Relaxed structures from a DFT study of these cases:
- a 2-atom Mo cluster on monolayer 1T-PtSe2
- a single Mo adatom on monolayer 1T-PtSe2
- a 3-atom Mo cluster on monolayer 1T-PtSe2
- a 4-atom Mo cluster on monolayer 1T-PtSe2
- a 5-atom Mo cluster on monolayer 1T-PtSe2
- a 6-atom Mo cluster on monolayer 1T-PtSe2

They can include metastable forms and reference structures, such as a clean host or a free molecule. Learned potentials proposed many of the starting structures, and made any amorphous part.

A slab (MoPt16Se32, net moment 6 μB), relaxed in r2SCAN+rVV10:
49
Lattice="14.7368 0 0 7.3684 12.7624 0 0 0 21.2" pbc="T T F"
Se 16.576 5.316 1.949
Se 3.688 2.133 1.972
Se 7.375 2.123 2.003
Se 11.045 2.123 2.006
Se 14.729 2.137 1.972
Se 5.526 5.313 1.973
Se 9.21 5.335 2.027
Se 12.899 5.306 1.972
Se 7.354 8.5 2.012
Se 11.067 8.501 2.01
Se 14.744 8.508 1.972
Se 18.417 8.511 1.973
Se 9.211 11.715 2.01
Se 12.881 11.691 2.024
Se 16.579 11.706 2.003
Se 20.278 11.69 2.027
Pt 3.675 0.028 3.338
Pt 7.367 -0.001 3.334
Pt 11.054 -0.001 3.336
Pt 14.747 0.026 3.338
Pt 1.842 3.191 3.291
Pt 5.524 3.193 3.308
Pt 9.21 3.193 3.337
Pt 12.897 3.192 3.311
Pt 7.341 6.378 3.342
Pt 11.08 6.377 3.338
Pt 14.737 6.381 3.292
Pt 18.418 6.379 3.29
Pt 12.914 9.55 3.338
Pt 20.247 9.55 3.342
Pt 9.213 9.573 3.3
Pt 16.58 9.568 3.308
Se 3.675 4.259 4.619
Se 14.746 4.26 4.621
Se 16.578 7.435 4.619
Se 1.841 1.097 4.659
Se 5.525 1.08 4.652
Se 9.211 1.064 4.658
Se 12.895 1.08 4.656
Se 7.354 4.249 4.655
Se 11.067 4.247 4.656
Se 5.493 7.426 4.662
Se 9.207 7.436 4.718
Se 12.923 7.427 4.659
Se 7.359 10.637 4.718
Se 11.067 10.644 4.721
Se 14.75 10.626 4.652
Se 18.409 10.626 4.654
Mo 9.223 9.579 6.239

A slab (MoPt16Se32, net moment 4.5 μB), relaxed in r2SCAN+rVV10:
49
Lattice="14.7368 0 0 7.3684 12.7624 0 0 0 21.2" pbc="T T F"
Se 3.687 2.144 1.984
Se 7.374 2.124 2.01
Se 11.047 2.124 2.011
Se 14.733 2.144 1.984
Se 5.514 5.306 1.983
Se 9.21 5.327 2.018
Se 12.907 5.306 1.984
Se 16.577 5.317 1.971
Se 7.339 8.492 1.978
Se 11.083 8.492 1.978
Se 14.753 8.502 1.984
Se 18.405 8.503 1.983
Se 9.211 11.733 1.978
Se 12.886 11.694 2.018
Se 16.579 11.705 2.011
Se 20.271 11.693 2.018
Pt 9.211 9.572 3.248
Pt 3.674 0.024 3.33
Pt 7.367 -0.001 3.338
Pt 14.747 0.024 3.329
Pt 5.524 3.192 3.322
Pt 9.21 3.193 3.339
Pt 12.896 3.192 3.323
Pt 16.579 3.195 3.31
Pt 7.342 6.379 3.33
Pt 11.079 6.378 3.329
Pt 14.74 6.379 3.31
Pt 18.416 6.379 3.307
Pt 12.911 9.551 3.33
Pt 16.579 9.569 3.322
Pt 20.248 9.55 3.33
Pt 18.423 12.761 3.339
Se 3.678 4.258 4.639
Se 14.743 4.258 4.64
Se 16.58 7.437 4.639
Se 1.842 1.079 4.658
Se 5.524 1.073 4.658
Se 9.21 1.063 4.663
Se 12.898 1.072 4.658
Se 7.359 4.253 4.658
Se 11.062 4.253 4.658
Se 5.511 7.436 4.657
Se 9.212 7.45 4.697
Se 12.908 7.437 4.658
Se 7.373 10.634 4.697
Se 11.048 10.633 4.698
Se 14.743 10.629 4.658
Se 18.415 10.627 4.658
Mo 9.211 9.572 6.16

A slab (MoPt16Se32, net moment 6 μB), relaxed in r2SCAN+rVV10:
49
Lattice="14.7368 0 0 7.3684 12.7624 0 0 0 21.2" pbc="T T F"
Se 3.716 2.109 1.887
Se 7.338 2.109 1.888
Se 12.895 11.736 1.886
Se 11.096 2.151 2.037
Se 14.694 2.152 2.038
Se 5.526 5.341 1.968
Se 9.253 5.343 2.037
Se 16.535 5.343 2.037
Se 7.367 8.51 1.999
Se 11.053 8.459 2.038
Se 14.737 8.458 2.037
Se 18.423 8.509 1.999
Se 9.191 11.688 1.968
Se 16.599 11.687 1.968
Se 20.264 11.697 1.999
Se 12.894 5.317 2.116
Pt 3.692 0.004 3.238
Pt 7.362 0.004 3.239
Pt 5.526 3.183 3.24
Pt 1.861 3.18 3.291
Pt 9.191 3.18 3.291
Pt 3.686 6.382 3.321
Pt 7.367 6.382 3.321
Pt 5.526 9.572 3.325
Pt 9.209 9.574 3.321
Pt 12.895 9.594 3.291
Pt 16.58 9.573 3.321
Pt 7.37 12.76 3.321
Pt 18.421 12.76 3.321
Pt 12.894 3.185 3.434
Pt 11.048 6.383 3.434
Pt 14.741 6.383 3.434
Se 1.877 1.056 4.605
Se 5.527 1.064 4.559
Se 9.178 1.056 4.605
Se 3.706 4.228 4.605
Se 7.346 4.229 4.606
Se 5.526 7.439 4.644
Se 7.373 10.638 4.644
Se 18.415 10.638 4.644
Se 11.064 10.669 4.605
Se 14.725 10.668 4.605
Se 12.896 1.022 4.686
Se 9.175 7.466 4.686
Se 16.614 7.465 4.686
Se 11.032 4.242 4.8
Se 14.753 4.244 4.802
Se 12.895 7.464 4.803
Mo 12.893 5.318 6.254

A slab (MoPt16Se32, net moment 2 μB), relaxed in r2SCAN+rVV10:
49
Lattice="14.7368 0 0 7.3684 12.7624 0 0 0 21.2" pbc="T T F"
Pt 2.405 3.445 1.439
Se 4.085 1.818 1.599
Se 16.463 5.716 1.748
Se 7.434 2.119 2.006
Se 14.711 2.114 2.006
Se 5.49 5.306 1.969
Se 18.42 8.53 2.031
Se 12.918 11.623 2.013
Se 9.181 11.663 2.021
Se 16.605 11.694 2.036
Se 11.132 2.156 2.122
Se 9.219 5.31 2.074
Se 12.871 5.307 2.147
Se 7.348 8.497 2.05
Se 11.034 8.481 2.096
Se 14.692 8.486 2.087
Se 20.262 11.685 2.063
Pt 5.51 3.14 3.234
Pt 7.332 6.357 3.347
Pt 18.373 6.372 3.288
Pt 11.052 12.74 3.27
Pt 14.743 12.748 3.331
Pt 9.218 3.181 3.392
Pt 11.023 6.373 3.446
Pt 9.183 9.558 3.387
Pt 12.87 9.567 3.413
Pt 16.568 9.567 3.366
Pt 20.248 9.556 3.384
Pt 7.369 12.744 3.372
Pt 18.432 12.759 3.394
Pt 12.937 3.197 3.504
Pt 14.694 6.39 3.455
Mo 16.057 3.323 3.73
Se 5.504 1.053 4.593
Se 3.615 4.185 4.562
Se 9.193 1.045 4.698
Se 1.853 1.083 4.674
Se 7.302 4.224 4.654
Se 5.479 7.386 4.665
Se 9.148 7.43 4.726
Se 16.594 7.446 4.694
Se 7.356 10.622 4.715
Se 14.731 10.646 4.695
Se 18.402 10.626 4.696
Se 11.011 10.661 4.71
Se 12.916 1.023 4.752
Se 11.011 4.246 4.783
Se 12.851 7.471 4.786
Se 14.471 4.475 5.138

A slab (MoPt16Se32, net moment 1.5 μB), relaxed in PBEsol:
49
Lattice="14.8016 0 0 7.4008 12.8186 0 0 0 21.2933" pbc="T T F"
Se 3.71 2.161 2.031
Se 14.792 2.162 2.031
Se 5.534 5.32 2.031
Se 12.969 5.32 2.031
Se 16.651 5.341 2.008
Se 7.309 8.493 1.972
Se 11.193 8.493 1.972
Se 14.828 8.542 2.031
Se 18.476 8.542 2.031
Se 9.251 11.856 1.972
Se 7.406 2.134 2.076
Se 11.096 2.134 2.076
Se 9.251 5.361 2.075
Se 12.934 11.74 2.074
Se 20.369 11.74 2.075
Se 16.652 11.756 2.076
Pt 9.251 9.614 3.071
Pt 0.026 0.021 3.342
Pt 3.674 0.021 3.343
Pt 16.652 3.213 3.318
Pt 7.37 6.422 3.343
Pt 11.132 6.421 3.342
Pt 14.809 6.405 3.318
Pt 18.495 6.405 3.317
Pt 5.546 9.581 3.343
Pt 12.956 9.581 3.342
Pt 5.551 3.205 3.358
Pt 9.251 3.213 3.369
Pt 12.951 3.205 3.358
Pt 16.652 9.614 3.358
Pt 14.794 12.814 3.367
Pt 18.509 12.815 3.369
Se 1.85 1.091 4.634
Se 3.688 4.281 4.628
Se 14.814 4.28 4.628
Se 5.53 7.466 4.634
Se 12.971 7.466 4.634
Se 16.653 7.463 4.628
Se 5.537 1.066 4.655
Se 9.251 1.068 4.659
Se 12.965 1.066 4.656
Se 7.396 4.286 4.656
Se 11.107 4.286 4.656
Se 9.252 7.552 4.712
Se 7.465 10.646 4.712
Se 11.036 10.645 4.711
Se 14.793 10.671 4.655
Se 18.511 10.671 4.656
Mo 9.251 9.614 5.883

A slab (MoPt16Se32, net moment 1.5 μB), relaxed in rev-vdW-DF2:
49
Lattice="14.8747 0 0 7.4374 12.8819 0 0 0 21.3984" pbc="T T F"
Se 3.728 2.172 2.008
Se 14.865 2.172 2.008
Se 5.561 5.348 2.007
Se 13.032 5.347 2.007
Se 16.734 5.367 1.984
Se 7.353 8.539 1.97
Se 11.242 8.539 1.97
Se 14.901 8.583 2.007
Se 18.568 8.583 2.007
Se 9.297 11.907 1.97
Se 7.442 2.144 2.056
Se 11.151 2.144 2.056
Se 9.297 5.391 2.059
Se 12.995 11.797 2.06
Se 16.734 11.814 2.056
Se 20.473 11.797 2.059
Pt 9.297 9.662 3.102
Pt 16.734 3.228 3.327
Pt 14.881 6.437 3.327
Pt 18.587 6.437 3.327
Pt 0.027 0.021 3.358
Pt 3.691 0.021 3.358
Pt 5.578 3.221 3.367
Pt 9.296 3.229 3.379
Pt 13.015 3.22 3.368
Pt 7.405 6.454 3.357
Pt 11.188 6.454 3.358
Pt 5.573 9.627 3.358
Pt 13.02 9.627 3.358
Pt 16.735 9.661 3.367
Pt 14.868 12.878 3.38
Pt 18.6 12.878 3.379
Se 1.859 1.101 4.68
Se 5.564 1.075 4.698
Se 9.297 1.074 4.701
Se 13.029 1.074 4.698
Se 3.705 4.302 4.667
Se 7.43 4.306 4.698
Se 11.163 4.306 4.698
Se 14.888 4.302 4.668
Se 5.554 7.501 4.679
Se 13.039 7.501 4.68
Se 16.734 7.499 4.667
Se 14.869 10.723 4.698
Se 18.6 10.723 4.698
Se 9.296 7.563 4.812
Se 7.479 10.711 4.812
Se 11.114 10.711 4.811
Mo 9.296 9.661 5.945

A slab (Mo2Pt16Se32), relaxed in r2SCAN+rVV10:
50
Lattice="14.7368 0 0 7.3684 12.7624 0 0 0 21.2" pbc="T T F"
Se 9.188 5.405 1.904
Se 7.416 8.464 1.922
Se 11.007 8.49 1.911
Se 3.684 2.128 2.017
Se 7.358 2.1 2.024
Se 11.052 2.097 2.013
Se 14.74 2.129 2.005
Se 5.513 5.304 2.002
Se 12.904 5.314 1.979
Se 16.577 5.318 2.01
Se 14.756 8.524 2.02
Se 18.404 8.514 2.017
Se 9.216 11.716 1.988
Se 12.912 11.721 2.021
Se 20.248 11.714 2.01
Se 16.583 11.697 2.06
Pt 0.004 0.002 3.327
Pt 3.682 -0.001 3.339
Pt 5.526 3.19 3.344
Pt 9.206 3.221 3.277
Pt 12.892 3.194 3.321
Pt 16.577 3.193 3.337
Pt 3.684 6.379 3.335
Pt 7.366 6.38 3.301
Pt 11.041 6.389 3.266
Pt 14.73 6.383 3.328
Pt 5.555 9.558 3.291
Pt 9.212 9.567 3.279
Pt 12.862 9.564 3.29
Pt 7.369 0 3.382
Pt 16.587 9.563 3.379
Pt 18.433 12.761 3.378
Se 7.385 4.269 4.633
Se 11.033 4.278 4.606
Se 5.545 7.445 4.638
Se 9.214 7.447 4.603
Se 12.863 7.445 4.619
Se 7.382 10.616 4.62
Se 11.036 10.615 4.629
Se 1.839 1.062 4.66
Se 5.516 1.066 4.694
Se 9.24 1.058 4.739
Se 12.916 1.077 4.673
Se 3.684 4.258 4.665
Se 14.727 4.26 4.653
Se 16.578 7.425 4.679
Se 14.741 10.605 4.729
Se 18.438 10.631 4.713
Mo 15.797 12.14 6.56
Mo 17.494 11.089 7.075

A slab (Mo2Pt16Se32), relaxed in r2SCAN+rVV10:
50
Lattice="14.7368 0 0 7.3684 12.7624 0 0 0 21.2" pbc="T T F"
Se 3.676 2.122 2.019
Se 7.369 2.134 2.006
Se 11.061 2.122 2.023
Se 14.737 2.141 2.009
Se 5.533 5.314 2.006
Se 9.203 5.313 2.009
Se 12.887 5.324 1.978
Se 16.582 5.325 1.974
Se 7.369 8.518 2.023
Se 11.054 8.498 1.978
Se 14.737 8.508 1.959
Se 18.421 8.505 1.976
Se 9.223 11.692 2.009
Se 12.902 11.698 1.974
Se 16.576 11.7 1.976
Se 20.252 11.692 2.009
Pt 0.003 0.002 3.293
Pt 5.526 3.19 3.336
Pt 9.211 3.19 3.34
Pt 12.903 3.215 3.337
Pt 16.57 3.219 3.334
Pt 7.368 6.382 3.34
Pt 11.053 6.381 3.317
Pt 14.736 6.379 3.297
Pt 18.42 6.383 3.312
Pt 9.236 9.567 3.337
Pt 12.892 9.573 3.297
Pt 16.578 9.571 3.295
Pt 20.237 9.568 3.339
Pt 11.073 12.741 3.334
Pt 18.405 12.742 3.338
Pt 14.738 12.76 3.312
Se 12.904 7.45 4.625
Se 16.57 7.449 4.622
Se 14.736 10.626 4.623
Se 1.854 1.07 4.7
Se 5.539 1.054 4.654
Se 9.2 1.054 4.657
Se 12.888 1.064 4.696
Se 3.682 4.269 4.654
Se 7.368 4.254 4.663
Se 11.053 4.27 4.659
Se 14.736 4.279 4.659
Se 5.513 7.44 4.657
Se 9.224 7.437 4.659
Se 7.365 10.629 4.696
Se 11.074 10.622 4.66
Se 18.395 10.62 4.661
Mo 0.011 0.007 6.323
Mo 14.732 0.003 8.363

A slab (Mo2Pt16Se32), relaxed in r2SCAN+rVV10:
50
Lattice="14.7368 0 0 7.3684 12.7624 0 0 0 21.2" pbc="T T F"
Se 16.572 5.333 1.928
Se 14.746 8.495 1.928
Se 18.361 8.474 1.916
Se 3.703 2.113 2.003
Se 7.387 2.138 2.011
Se 11.065 2.121 2.032
Se 14.736 2.193 1.963
Se 5.55 5.319 1.999
Se 9.212 5.331 2.032
Se 12.874 5.306 1.989
Se 7.329 8.515 2.028
Se 11.109 8.476 1.964
Se 9.221 11.705 2.026
Se 12.892 11.722 2.004
Se 16.592 11.719 2
Se 20.249 11.661 2.029
Pt 0.021 0.01 3.317
Pt 7.381 0.007 3.33
Pt 5.538 3.198 3.329
Pt 9.22 3.196 3.349
Pt 12.904 3.203 3.338
Pt 16.586 3.213 3.304
Pt 11.068 6.383 3.339
Pt 14.738 6.382 3.271
Pt 18.405 6.372 3.277
Pt 20.162 9.513 3.323
Pt 9.229 9.585 3.318
Pt 12.917 9.567 3.305
Pt 16.563 9.563 3.277
Pt 3.711 0.015 3.358
Pt 7.36 6.388 3.356
Pt 18.423 12.752 3.356
Se 3.684 4.267 4.636
Se 14.756 4.28 4.627
Se 12.926 7.448 4.628
Se 16.57 7.439 4.596
Se 14.748 10.629 4.637
Se 1.895 1.078 4.697
Se 5.56 1.083 4.674
Se 9.213 1.065 4.67
Se 12.933 1.056 4.671
Se 7.371 4.256 4.67
Se 11.06 4.258 4.681
Se 5.475 7.404 4.659
Se 9.223 7.481 4.671
Se 18.36 10.611 4.659
Se 11.091 10.675 4.697
Se 7.199 10.536 4.758
Mo 9.128 10.4 6.306
Mo 8.041 12.28 6.302

A slab (Mo2Pt16Se32, net moment 0.1 μB), relaxed in r2SCAN+rVV10:
50
Lattice="14.7368 0 0 7.3684 12.7624 0 0 0 21.2" pbc="T T F"
Se 18.41 8.565 1.893
Se 16.601 11.686 1.921
Se 20.208 11.679 1.892
Se 7.352 2.134 2.024
Se 11.06 2.151 1.99
Se 14.762 2.152 2.031
Se 5.521 5.287 2.019
Se 9.214 5.319 2.007
Se 12.896 5.317 2.021
Se 16.57 5.283 2.032
Se 7.382 8.502 1.972
Se 11.053 8.505 2.007
Se 14.721 8.49 1.99
Se 9.234 11.719 2.019
Se 12.881 11.709 2.024
Se 3.689 2.124 2.076
Pt 9.214 3.192 3.33
Pt 12.894 3.19 3.344
Pt 7.365 6.385 3.32
Pt 11.05 6.383 3.339
Pt 14.737 6.382 3.344
Pt 18.411 6.416 3.283
Pt 9.206 9.573 3.321
Pt 12.896 9.567 3.331
Pt 16.581 9.574 3.27
Pt 20.252 9.579 3.251
Pt 14.761 12.748 3.31
Pt 18.419 12.76 3.27
Pt 22.071 12.754 3.282
Pt 1.846 3.187 3.398
Pt 5.541 3.189 3.388
Pt 11.062 12.75 3.388
Se 9.23 1.047 4.63
Se 12.876 1.038 4.623
Se 5.509 7.477 4.605
Se 9.198 7.452 4.648
Se 16.592 7.474 4.624
Se 7.332 10.634 4.605
Se 14.762 10.626 4.631
Se 18.421 10.636 4.581
Se 1.838 1.015 4.742
Se 5.536 1.059 4.732
Se 3.724 4.278 4.743
Se 7.392 4.269 4.676
Se 11.049 4.251 4.662
Se 14.728 4.259 4.703
Se 12.895 7.449 4.662
Se 11.052 10.608 4.676
Mo 2.782 2.65 6.515
Mo 4.507 1.647 7.078

A slab (Mo2Pt16Se32, net moment 1.5 μB), relaxed in r2SCAN+rVV10:
50
Lattice="14.7368 0 0 7.3684 12.7624 0 0 0 21.2" pbc="T T F"
Se 3.68 2.124 2.013
Se 7.368 2.132 2.01
Se 11.058 2.125 2.012
Se 14.736 2.145 1.988
Se 5.53 5.315 2.01
Se 9.206 5.315 2.009
Se 12.893 5.332 1.987
Se 16.581 5.333 1.987
Se 7.369 8.514 2.012
Se 11.064 8.499 1.987
Se 14.737 8.508 1.972
Se 18.408 8.499 1.987
Se 9.226 11.689 1.988
Se 12.909 11.693 1.987
Se 16.565 11.692 1.987
Se 20.247 11.69 1.988
Pt 0 0 3.266
Pt 5.526 3.19 3.338
Pt 9.211 3.19 3.337
Pt 12.902 3.212 3.329
Pt 16.571 3.212 3.328
Pt 7.368 6.382 3.337
Pt 11.055 6.382 3.324
Pt 14.737 6.385 3.313
Pt 18.419 6.382 3.324
Pt 9.233 9.568 3.329
Pt 12.898 9.57 3.312
Pt 16.575 9.57 3.314
Pt 20.24 9.568 3.328
Pt 11.068 12.745 3.328
Pt 18.406 12.745 3.328
Pt 14.737 12.76 3.324
Se 12.901 7.448 4.642
Se 16.573 7.448 4.642
Se 14.736 10.628 4.642
Se 1.837 1.061 4.682
Se 5.534 1.057 4.657
Se 9.203 1.057 4.657
Se 12.899 1.06 4.682
Se 3.682 4.264 4.657
Se 7.369 4.254 4.663
Se 11.054 4.264 4.657
Se 14.737 4.264 4.657
Se 5.517 7.442 4.657
Se 9.22 7.441 4.657
Se 7.368 10.64 4.682
Se 11.062 10.631 4.657
Se 18.413 10.631 4.657
Mo -0.001 0 6.285
Mo 22.095 12.761 8.321

A slab (Mo2Pt16Se32), relaxed in r2SCAN+rVV10:
50
Lattice="14.7368 0 0 7.3684 12.7624 0 0 0 21.2" pbc="T T F"
Se 11.075 2.112 1.933
Se 14.711 2.112 1.93
Se 20.261 11.727 1.932
Se 3.708 2.141 2.02
Se 7.344 2.139 2.02
Se 9.188 5.333 2.02
Se 12.895 5.332 1.984
Se 16.602 5.332 2.021
Se 7.37 8.481 2.02
Se 11.055 8.509 2.003
Se 14.735 8.51 2.003
Se 18.419 8.481 2.02
Se 9.223 11.692 1.984
Se 12.895 11.696 2.003
Se 16.567 11.692 1.984
Se 5.526 5.318 2.055
Pt 3.684 -0.001 3.325
Pt 11.056 0.002 3.281
Pt 14.732 0.002 3.276
Pt 9.229 3.18 3.306
Pt 12.894 3.185 3.276
Pt 16.56 3.18 3.306
Pt 11.054 6.382 3.326
Pt 14.736 6.382 3.325
Pt 9.212 9.573 3.325
Pt 12.894 9.572 3.331
Pt 16.578 9.573 3.326
Pt 20.263 9.593 3.305
Pt 14.737 12.761 3.326
Pt 5.527 3.189 3.38
Pt 7.37 6.382 3.381
Pt 18.42 6.382 3.381
Se 1.819 1.056 4.625
Se 9.231 1.057 4.628
Se 12.895 1.064 4.6
Se 11.071 4.238 4.627
Se 14.719 4.238 4.625
Se 7.364 10.659 4.626
Se 18.427 10.656 4.628
Se 5.526 1.044 4.673
Se 3.682 4.253 4.73
Se 7.374 4.251 4.728
Se 12.895 7.44 4.651
Se 5.526 7.45 4.729
Se 9.227 7.455 4.673
Se 16.562 7.454 4.673
Se 11.049 10.638 4.651
Se 14.74 10.637 4.651
Mo 5.527 5.319 6.439
Mo 5.506 5.327 8.444

A slab (Mo2Pt16Se32), relaxed in r2SCAN+rVV10:
50
Lattice="14.7368 0 0 7.3684 12.7624 0 0 0 21.2" pbc="T T F"
Se 14.75 2.263 1.811
Se 16.546 5.275 1.84
Se 18.309 8.442 1.804
Se 11.182 8.451 1.816
Se 12.883 5.311 1.861
Se 14.707 8.518 1.863
Se 3.687 2.11 1.958
Se 7.364 2.123 1.968
Se 11.04 2.094 1.97
Se 5.573 5.334 1.994
Se 9.178 5.319 1.968
Se 7.36 8.488 2.041
Se 12.881 11.71 1.961
Se 16.611 11.733 1.994
Se 20.237 11.69 2.049
Se 9.109 11.641 2.109
Pt 12.903 3.233 3.215
Pt 16.578 3.202 3.237
Pt 11.094 6.365 3.217
Pt 14.737 6.382 3.164
Pt 18.396 6.376 3.204
Pt 20.094 9.46 3.25
Pt 12.905 9.568 3.245
Pt 16.564 9.556 3.215
Pt 7.359 0 3.294
Pt 14.701 0.067 3.325
Pt 5.522 3.186 3.29
Pt 9.207 3.186 3.292
Pt 9.248 9.509 3.331
Pt 11.028 12.75 3.3
Pt 11.041 0.024 3.38
Pt 7.39 6.359 3.377
Se 14.739 4.289 4.528
Se 12.926 7.429 4.535
Se 16.555 7.427 4.51
Se 1.824 1.102 4.605
Se 5.508 1.056 4.607
Se 9.174 1.083 4.65
Se 7.369 4.214 4.646
Se 3.672 4.281 4.583
Se 11.069 4.263 4.588
Se 11.076 10.603 4.608
Se 14.749 10.617 4.594
Se 12.878 1.181 4.697
Se 9.308 7.373 4.696
Se 5.59 7.436 4.798
Se 18.413 10.665 4.778
Mo 7.35 9.278 5.012
Mo 20.886 11.303 4.992
Se 7.598 10.792 6.866

A slab (Mo2Pt16Se32), relaxed in PBEsol:
50
Lattice="14.8016 0 0 7.4008 12.8186 0 0 0 21.2933" pbc="T T F"
Se 3.708 2.133 2.049
Se 11.099 2.147 2.04
Se 14.794 2.14 2.044
Se 16.644 5.345 2.044
Se 7.407 8.542 2.049
Se 14.792 8.542 2.041
Se 18.506 8.59 1.991
Se 16.677 11.735 1.993
Se 20.316 11.725 1.991
Se 7.4 2.135 2.053
Se 5.543 5.336 2.061
Se 9.247 5.342 2.058
Se 12.945 5.345 2.054
Se 11.098 8.549 2.059
Se 9.25 11.76 2.063
Se 12.952 11.752 2.053
Pt 9.251 3.203 3.349
Pt 12.946 3.205 3.346
Pt 16.643 3.211 3.334
Pt 14.798 6.413 3.346
Pt 18.494 6.431 3.324
Pt 12.953 9.615 3.349
Pt 16.655 9.613 3.313
Pt 20.349 9.616 3.32
Pt 14.835 12.799 3.328
Pt 18.505 12.816 3.312
Pt 22.178 12.815 3.325
Pt 5.56 3.2 3.359
Pt 7.395 6.409 3.352
Pt 11.096 6.412 3.354
Pt 9.248 9.619 3.353
Pt 11.11 12.813 3.359
Se 9.269 1.055 4.627
Se 12.94 1.057 4.622
Se 11.097 4.272 4.645
Se 14.8 4.274 4.646
Se 5.538 7.492 4.627
Se 9.244 7.481 4.646
Se 12.95 7.482 4.645
Se 16.656 7.491 4.622
Se 7.381 10.687 4.628
Se 14.822 10.674 4.628
Se 18.5 10.683 4.608
Se 1.901 1.098 4.677
Se 5.56 1.061 4.655
Se 3.699 4.216 4.674
Se 7.405 4.272 4.658
Se 11.105 10.68 4.658
Mo 3.088 2.497 6.569
Mo 4.752 1.53 7.002

A slab (Mo2Pt16Se32), relaxed in rev-vdW-DF2:
50
Lattice="14.8747 0 0 7.4374 12.8819 0 0 0 21.3984" pbc="T T F"
Se 7.432 2.151 2.041
Se 11.155 2.161 2.023
Se 14.875 2.155 2.036
Se 5.569 5.357 2.049
Se 9.295 5.368 2.042
Se 13.009 5.372 2.04
Se 16.727 5.364 2.036
Se 7.445 8.584 2.026
Se 11.155 8.589 2.043
Se 14.862 8.582 2.024
Se 18.594 8.635 1.964
Se 13.009 11.811 2.042
Se 16.759 11.793 1.97
Se 20.412 11.784 1.964
Se 3.724 2.144 2.052
Se 9.303 11.821 2.051
Pt 18.586 6.465 3.337
Pt 16.738 9.661 3.323
Pt 20.448 9.664 3.325
Pt 14.91 12.862 3.34
Pt 18.595 12.879 3.322
Pt 22.288 12.877 3.337
Pt 5.587 3.216 3.386
Pt 9.297 3.22 3.365
Pt 13.011 3.221 3.363
Pt 16.725 3.225 3.368
Pt 7.432 6.442 3.364
Pt 11.152 6.443 3.371
Pt 14.872 6.445 3.364
Pt 9.293 9.665 3.365
Pt 13.016 9.661 3.366
Pt 11.164 12.876 3.387
Se 18.592 10.736 4.646
Se 1.906 1.099 4.74
Se 5.598 1.064 4.706
Se 9.316 1.058 4.672
Se 13.003 1.059 4.665
Se 3.721 4.242 4.738
Se 7.445 4.298 4.708
Se 11.152 4.292 4.693
Se 14.867 4.298 4.7
Se 5.564 7.532 4.668
Se 9.288 7.519 4.691
Se 13.015 7.518 4.694
Se 16.741 7.531 4.666
Se 7.415 10.738 4.668
Se 11.157 10.726 4.709
Se 14.898 10.725 4.672
Mo 3.13 2.495 6.673
Mo 4.81 1.532 7.096

A slab (Mo2Pt16Se32, net moment 1 μB), relaxed in PBEsol:
50
Lattice="14.8016 0 0 7.4008 12.8186 0 0 0 21.2933" pbc="T T F"
Se 14.802 2.156 2.033
Se 9.246 5.338 2.05
Se 12.95 5.353 2.034
Se 16.654 5.353 2.034
Se 11.111 8.539 2.034
Se 14.801 8.546 2.012
Se 18.493 8.538 2.034
Se 9.268 11.741 2.033
Se 12.962 11.746 2.034
Se 16.641 11.746 2.034
Se 20.335 11.74 2.033
Se 3.693 2.132 2.06
Se 7.402 2.141 2.05
Se 11.107 2.133 2.06
Se 5.555 5.34 2.051
Se 7.4 8.553 2.06
Pt 0 0 3.277
Pt 7.401 -0.001 3.338
Pt 5.551 3.205 3.348
Pt 12.959 3.222 3.347
Pt 16.645 3.222 3.347
Pt 3.7 6.409 3.338
Pt 11.101 6.409 3.337
Pt 14.802 6.417 3.324
Pt 9.27 9.611 3.346
Pt 12.958 9.61 3.324
Pt 16.646 9.611 3.323
Pt 20.333 9.612 3.348
Pt 11.113 12.803 3.347
Pt 18.491 12.803 3.347
Pt 9.251 3.205 3.351
Pt 7.401 6.409 3.351
Se 5.559 1.064 4.641
Se 9.243 1.063 4.641
Se 3.701 4.282 4.641
Se 7.4 4.272 4.645
Se 11.102 4.283 4.641
Se 14.801 4.287 4.64
Se 5.542 7.473 4.641
Se 9.26 7.473 4.641
Se 12.957 7.48 4.624
Se 16.646 7.481 4.625
Se 11.113 10.675 4.639
Se 14.802 10.675 4.625
Se 18.489 10.675 4.64
Se 1.841 1.063 4.671
Se 12.961 1.063 4.671
Se 7.401 10.693 4.671
Mo -0.001 0 6.252
Mo 14.796 -0.001 8.225

A slab (Mo2Pt16Se32), relaxed in rev-vdW-DF2:
50
Lattice="14.8747 0 0 7.4374 12.8819 0 0 0 21.3984" pbc="T T F"
Se 7.437 2.154 2.038
Se 14.875 2.162 2.035
Se 5.584 5.364 2.038
Se 9.29 5.364 2.037
Se 13.011 5.373 2.009
Se 16.738 5.373 2.009
Se 11.159 8.581 2.009
Se 14.874 8.588 1.986
Se 18.592 8.582 2.009
Se 9.31 11.801 2.035
Se 13.022 11.809 2.009
Se 16.728 11.81 2.009
Se 20.44 11.801 2.036
Se 3.71 2.142 2.052
Se 11.164 2.142 2.052
Se 7.437 8.597 2.052
Pt 0 0 3.321
Pt 11.157 6.442 3.347
Pt 14.875 6.444 3.327
Pt 18.592 6.442 3.347
Pt 13.018 9.66 3.327
Pt 16.731 9.66 3.326
Pt 14.875 12.88 3.347
Pt 5.577 3.22 3.369
Pt 9.297 3.22 3.37
Pt 13.023 3.243 3.367
Pt 16.726 3.243 3.368
Pt 7.437 6.441 3.37
Pt 9.32 9.657 3.367
Pt 20.43 9.657 3.369
Pt 11.171 12.864 3.368
Pt 18.578 12.864 3.368
Se 1.86 1.074 4.725
Se 5.59 1.067 4.69
Se 9.285 1.066 4.69
Se 13.014 1.074 4.724
Se 3.718 4.308 4.69
Se 7.437 4.294 4.695
Se 11.157 4.307 4.69
Se 14.874 4.323 4.688
Se 5.566 7.508 4.69
Se 9.309 7.508 4.69
Se 13.024 7.519 4.659
Se 16.726 7.52 4.659
Se 7.438 10.734 4.725
Se 11.181 10.72 4.688
Se 14.875 10.725 4.659
Se 18.567 10.72 4.688
Mo -0.001 0 6.404
Mo 14.867 -0.001 8.372
